Relaxed surfaces of CdClOH (P-3m1)

Miller indices refer to the conventional cell with roughly a = 3.7 Å, c = 10.2 Å. A slab's termination, or an adsorbate's site, needn't be the most stable one. Unless it was free, the lattice is the bulk crystal's, which may come from another functional.

A (0001) slab (2 Cd, 2 Cl, 2 H and 2 O atoms), relaxed in r2SCAN+rVV10:
8
Lattice="3.6437 0 0 -1.8219 3.1556 0 0 0 21.8576" pbc="T T F"
Cl 0 2.104 7.174
Cd 0 0 8.702
O 1.822 1.052 9.75
H 1.822 1.052 10.716
H 0 2.104 11.141
O 0 2.104 12.108
Cd 0 0 13.155
Cl 1.822 1.052 14.683

A (0001) slab (4 Cd, 4 Cl, 4 H and 4 O atoms), relaxed in r2SCAN+rVV10 with the first 10 atoms held:
16
Lattice="3.6437 0 0 -1.8219 3.1556 0 0 0 32.2908" pbc="T T F"
H 1.822 1.052 10.707
H 0 2.104 11.151
O 0 2.104 12.112
Cd 0 0 13.156
Cl 1.822 1.052 14.668
Cl 0 2.104 17.623
Cd 0 0 19.135
O 1.822 1.052 20.179
H 1.822 1.052 21.14
H 0 2.104 21.584
Cl 0 2.104 7.167
Cd 0 0 8.695
O 1.822 1.052 9.74
O 0 2.104 22.55
Cd 0 0 23.596
Cl 1.822 1.052 25.124
